Relaxed surfaces of GaLiZn2O4 (Pmn21)

Miller indices refer to the conventional cell with roughly a = 6.4 Å, b = 5.5 Å, c = 5.1 Å. A slab's termination, or an adsorbate's site, needn't be the most stable one. Unless it was free, the lattice is the bulk crystal's, which may come from another functional.

A (110) slab (6 Ga, 6 Li, 24 O and 12 Zn atoms), relaxed in r2SCAN:
48
Lattice="5.1153 0 0 0 8.4489 0 0 0 25.8779" pbc="T T F"
Li 2.507 7.708 7.094
O 0.675 7.891 7.095
O 3.166 5.983 7.458
Zn 4.999 6.277 7.578
O 0.602 2.331 8.164
Ga 0.035 0.589 8.335
O 3.279 0.589 8.379
Zn 2.467 2.296 8.408
O 0.703 5.379 9.093
Ga 2.554 5.407 9.059
Zn 0.001 3.615 9.499
O 3.149 3.686 9.488
O 0.591 0.004 10.046
Zn 2.565 8.348 10.131
O 3.156 6.518 10.435
Li 0.021 6.597 10.525
O 0.6 3.042 11.297
Li 2.572 3.001 11.278
Zn 0.011 1.176 11.503
O 3.143 1.12 11.578
Zn 2.566 5.973 12.223
O 0.59 5.896 12.287
Ga 0.001 4.172 12.629
O 3.262 4.192 12.654
O 0.705 0.526 13.224
Ga 2.559 0.546 13.249
O 3.148 7.27 13.591
Zn 0.008 7.193 13.655
O 0.585 3.598 14.3
Zn 2.568 3.542 14.375
Li 0.014 1.716 14.6
O 3.158 1.675 14.581
O 0.599 6.648 15.443
Li 2.579 6.569 15.352
Zn 0.007 4.818 15.746
O 3.148 4.714 15.832
O 0.591 1.031 16.39
Zn 2.559 1.102 16.378
O 3.261 7.787 16.784
Ga 5.112 7.76 16.819
Zn 5.025 2.422 17.469
O 0.722 4.129 17.499
Ga 2.593 4.128 17.543
O 3.16 2.386 17.714
Zn 2.442 6.889 18.299
O 0.608 7.183 18.42
O 3.233 5.275 18.783
Li 5.064 5.458 18.784

A (230) slab (14 Ga, 14 Li, 56 O and 28 Zn atoms), relaxed in r2SCAN:
112
Lattice="5.1153 0 0 0 22.1664 0 0 0 26.7778" pbc="T T F"
O 3.168 19.833 7.064
Li 2.511 21.58 7.061
O 0.683 21.772 7.09
Zn 4.995 20.098 7.226
Ga 0.043 0.492 8.525
Ga 2.58 18.848 8.466
O 0.718 18.883 8.503
O 3.289 0.485 8.567
O 3.138 17.125 8.645
O 0.612 2.234 8.709
O 3.174 5.939 8.724
Li 2.511 7.693 8.663
O 0.68 7.876 8.703
Zn 2.476 2.144 8.942
Zn 5.01 6.196 8.891
Zn 4.961 17.253 8.892
Ga 0.037 8.774 10.131
Li 2.546 16.072 10.085
O 3.163 19.754 10.05
Zn 2.58 21.599 10.131
O 0.603 21.753 10.089
O 0.712 5.04 10.217
Ga 2.563 5.068 10.185
O 3.281 8.771 10.172
Li 0.032 19.868 10.18
Zn 0.011 3.226 10.271
O 3.158 3.301 10.274
O 0.595 10.526 10.267
O 3.124 14.246 10.26
O 0.616 16.192 10.314
Zn 2.461 10.444 10.484
Zn 4.946 14.46 10.47
Zn 0.021 0.455 11.744
O 3.161 5.906 11.748
O 0.597 7.891 11.705
Ga 2.541 13.385 11.738
Zn 2.597 18.884 11.698
O 3.153 0.371 11.794
Zn 2.57 7.758 11.758
Zn 5.104 11.517 11.827
O 3.137 11.613 11.809
O 0.688 13.344 11.76
O 0.609 18.812 11.784
O 0.61 2.326 11.927
Li 2.584 2.276 11.891
Li 0.03 5.964 11.857
O 3.282 17.049 11.85
Ga 0.015 17.072 11.865
O 3.148 14.193 13.301
O 3.157 19.891 13.318
O 0.716 21.648 13.307
Ga 2.572 21.654 13.324
Zn 2.575 5.01 13.395
O 3.154 8.69 13.416
Zn 0.03 8.752 13.374
Li 2.564 10.595 13.405
Li 0.006 14.239 13.373
O 0.596 16.144 13.362
Zn 2.587 16.082 13.404
Zn 0.017 19.824 13.383
Ga 0.015 3.18 13.454
O 3.274 3.186 13.471
O 0.6 4.943 13.46
O 0.59 10.641 13.476
O 3.168 0.342 14.851
Li 0.026 0.392 14.887
O 0.725 7.785 14.928
Ga 2.572 7.762 14.913
Li 2.588 18.87 14.921
Zn 2.578 2.213 15.034
O 0.595 2.297 14.984
O 3.167 6.022 14.994
Ga 5.099 11.449 15.04
O 3.246 11.49 15.018
O 0.579 13.221 14.969
Zn 2.546 13.317 14.951
Zn 0.013 17.076 15.02
O 0.604 18.928 15.03
Zn 0.039 5.95 15.08
O 3.155 16.943 15.073
Zn 2.389 10.374 16.308
Zn 5.019 14.391 16.294
O 3.173 8.642 16.464
O 0.567 10.588 16.518
O 3.153 14.308 16.511
O 0.6 21.533 16.504
Zn 2.568 21.608 16.507
Zn 0.022 3.235 16.646
Li 2.59 4.966 16.598
O 0.724 16.063 16.605
Ga 2.595 16.06 16.647
Ga 0.005 19.766 16.593
O 3.269 19.794 16.561
O 3.16 3.082 16.688
O 0.605 5.08 16.727
Li 5.103 8.762 16.692
Zn 5.034 0.523 17.835
Zn 2.403 7.581 17.886
Zn 2.452 18.638 17.887
O 3.169 0.433 18.068
O 0.58 7.709 18.133
O 3.238 16.958 18.075
Li 5.069 17.141 18.115
O 0.617 18.895 18.054
O 0.732 2.183 18.21
Ga 2.601 2.175 18.253
Ga 0.022 5.986 18.311
O 3.275 5.951 18.275
Zn 2.438 4.736 19.552
O 3.241 3.063 19.688
Li 5.069 3.254 19.717
O 0.611 5.001 19.714

A (010) slab (4 Ga, 4 Li, 16 O and 8 Zn atoms), relaxed in r2SCAN:
32
Lattice="5.1153 0 0 0 6.4159 0 0 0 23.1953" pbc="T T F"
O 3.132 1.649 7.074
O 3.132 4.767 7.074
Zn 4.95 1.595 7.359
Zn 4.95 4.82 7.359
Li 2.552 0 7.798
Ga 2.573 3.208 7.817
O 0.71 3.208 7.877
O 0.63 0 8.062
O 3.173 3.208 9.628
Ga 0.033 0 9.846
O 3.303 0 9.803
Li 0.033 3.208 9.83
Zn 2.606 1.63 10.616
Zn 2.606 4.786 10.616
O 0.625 1.535 10.673
O 0.625 4.881 10.673
O 3.183 1.673 12.523
O 3.183 4.743 12.523
Zn 0.048 1.578 12.58
Zn 0.048 4.838 12.58
Ga 2.59 3.208 13.349
Li 2.591 0 13.365
O 0.746 3.208 13.392
O 0.616 0 13.567
O 3.188 3.208 15.134
O 3.268 0 15.318
Ga 0.015 0 15.378
Li 5.11 3.208 15.397
Zn 2.392 1.613 15.837
Zn 2.392 4.803 15.837
O 0.574 1.559 16.121
O 0.574 4.856 16.121

A (120) slab (10 Ga, 10 Li, 40 O and 20 Zn atoms), relaxed in r2SCAN:
80
Lattice="5.1153 0 0 0 13.9597 0 0 0 27.5179" pbc="T T F"
O 3.165 3.684 7.046
Zn 4.994 3.925 7.24
Li 2.506 5.419 7.245
O 0.677 5.607 7.301
O 3.138 0.804 8.31
Ga 2.579 2.535 8.32
O 0.716 2.563 8.359
Zn 4.964 0.891 8.56
Ga 0.036 6.326 8.825
O 3.282 6.319 8.866
O 0.602 8.037 9.221
Zn 2.469 7.921 9.438
Li 2.552 13.539 9.621
O 3.136 11.71 9.668
Zn 4.963 11.888 9.897
O 0.618 13.638 9.851
O 3.162 3.266 9.995
Li 0.03 3.356 10.134
Zn 2.574 5.085 10.293
O 0.597 5.244 10.272
Zn 5.113 8.823 10.893
O 3.146 8.915 10.899
Ga 2.552 10.68 11.036
O 0.699 10.642 11.062
Ga 0.023 0.392 11.487
O 3.29 0.375 11.48
Zn 2.598 2.209 11.528
O 0.611 2.134 11.602
Zn 0.014 5.907 12.017
O 3.146 5.826 12.054
O 0.604 7.744 12.428
Li 2.576 7.701 12.384
O 3.158 11.316 12.68
Li 0.022 11.349 12.813
Zn 2.595 13.185 12.893
O 0.613 13.263 12.858
Zn 0.015 2.94 13.309
O 3.155 3.023 13.255
O 0.711 4.763 13.458
Ga 2.566 4.77 13.47
Ga 0.008 8.406 14.048
O 3.268 8.412 14.06
Zn 2.573 10.236 14.209
O 0.597 10.152 14.263
Zn 0.037 13.951 14.625
Li 2.58 1.826 14.705
O 3.171 13.872 14.66
O 0.6 1.86 14.838
O 3.162 5.431 15.09
Li 0.019 5.474 15.134
O 0.588 7.35 15.464
Zn 2.571 7.268 15.501
O 3.169 11.042 15.916
Zn 0.04 10.967 15.99
O 0.733 12.801 16.038
Ga 2.581 12.784 16.031
O 3.256 2.534 16.456
Ga 5.11 2.495 16.482
O 0.589 4.261 16.619
Zn 2.555 4.353 16.625
O 3.155 7.932 17.245
Zn 0.016 8.091 17.225
Li 2.588 9.819 17.384
O 0.604 9.91 17.523
Zn 2.405 1.288 17.621
O 3.175 13.498 17.667
O 0.579 1.466 17.85
Li 5.11 13.597 17.897
Zn 5.026 5.255 18.08
O 3.16 5.139 18.297
Ga 2.593 6.85 18.693
O 0.725 6.857 18.652
Zn 2.406 12.285 18.958
Ga 0.021 10.64 19.198
O 3.273 10.613 19.159
O 0.58 12.371 19.208
O 3.235 7.569 20.217
Li 5.064 7.757 20.273
Zn 2.436 9.251 20.278
O 0.608 9.492 20.472
